Relaxed structures from a DFT study of the gas-phase reaction Ru(dmbd)(CO)2 + C6H5OH → RuH(OC6H5)(dmbd)(CO)2; second reactant: a molecular model of a phenolic hydroxyl, surface modeled: an oxidised carbon mask, or a resist, dmbd: 2,3-dimethylbutadiene

They can include metastable forms and fragments. Learned potentials proposed many of the starting structures.

A free molecule (14 C, 16 H, 3 O and 1 Ru atoms, singlet), relaxed in ωB97X-D3(BJ):
34
pbc="F F F"
Ru -0.802 0.587 0.978
C -1.021 3.925 -1.583
H -0.349 4.526 -0.964
H -1.809 4.458 -2.124
C -0.883 2.597 -1.702
C -1.764 1.793 -2.626
H -2.566 2.42 -3.04
H -2.224 0.943 -2.098
H -1.184 1.382 -3.468
C 0.213 1.879 -0.97
C 0.651 2.31 0.256
H 0.219 3.2 0.722
H 1.571 1.901 0.682
C 0.955 0.81 -1.737
H 1.721 0.338 -1.11
H 0.274 0.026 -2.096
H 1.427 1.273 -2.621
C -2.226 1.799 1.069
O -3.093 2.546 1.124
C -1.796 -0.691 1.92
O -2.436 -1.458 2.47
H -1.578 0.061 -0.247
O 0.925 -0.378 1.123
C 1.135 -1.695 1.274
C 0.368 -2.653 0.586
H -0.422 -2.308 -0.087
C 0.623 -4.015 0.752
H 0.013 -4.744 0.209
C 1.644 -4.452 1.598
H 1.839 -5.519 1.726
C 2.415 -3.502 2.276
H 3.22 -3.828 2.941
C 2.169 -2.14 2.119
H 2.766 -1.392 2.648

The reactants' complex (14 C, 16 H, 3 O and 1 Ru atoms, singlet), relaxed in ωB97X-D3(BJ):
34
pbc="F F F"
Ru 1.002 0.332 -0.267
C 1.112 -1.02 -1.97
H 1.119 -2.111 -1.855
H 1.892 -0.658 -2.647
C -0.197 -0.406 -2
C -1.461 -1.231 -2.022
H -1.244 -2.293 -1.835
H -2.209 -0.89 -1.294
H -1.91 -1.167 -3.028
C -0.245 1.009 -1.926
C 1.057 1.659 -1.885
H 1.046 2.738 -1.693
H 1.809 1.373 -2.629
C -1.537 1.784 -1.855
H -2.303 1.265 -1.263
H -1.942 1.948 -2.869
H -1.364 2.772 -1.405
C 2.865 0.33 0.071
O 4.007 0.386 0.167
C 0.552 1.734 0.926
O 0.281 2.627 1.595
O -2.461 -0.557 1.278
H -3.042 -0.093 1.893
C -1.213 -0.653 1.825
C -0.235 -1.326 1.035
H -0.576 -1.919 0.189
C 1.066 -1.475 1.543
H 1.766 -2.137 1.031
C 1.394 -0.95 2.824
H 2.406 -1.075 3.216
C 0.427 -0.307 3.563
H 0.671 0.095 4.551
C -0.89 -0.153 3.069
H -1.645 0.368 3.666

A free molecule (14 C, 16 H, 3 O and 1 Ru atoms, singlet), relaxed in ωB97X-V:
34
pbc="F F F"
Ru -0.817 0.603 0.963
C -0.985 3.923 -1.58
H -0.307 4.505 -0.948
H -1.745 4.48 -2.139
C -0.888 2.591 -1.694
C -1.774 1.816 -2.641
H -2.544 2.471 -3.074
H -2.276 0.978 -2.129
H -1.187 1.388 -3.472
C 0.178 1.839 -0.944
C 0.634 2.276 0.278
H 0.229 3.187 0.732
H 1.559 1.865 0.693
C 0.921 0.778 -1.726
H 1.686 0.294 -1.105
H 0.242 0 -2.106
H 1.4 1.259 -2.598
C -2.219 1.838 1.092
O -3.073 2.6 1.175
C -1.831 -0.689 1.893
O -2.479 -1.456 2.431
H -1.622 0.113 -0.262
O 0.894 -0.389 1.11
C 1.123 -1.703 1.27
C 0.375 -2.679 0.585
H -0.423 -2.355 -0.093
C 0.658 -4.037 0.757
H 0.063 -4.781 0.216
C 1.688 -4.449 1.604
H 1.907 -5.513 1.735
C 2.44 -3.481 2.278
H 3.254 -3.788 2.945
C 2.167 -2.124 2.116
H 2.751 -1.361 2.641
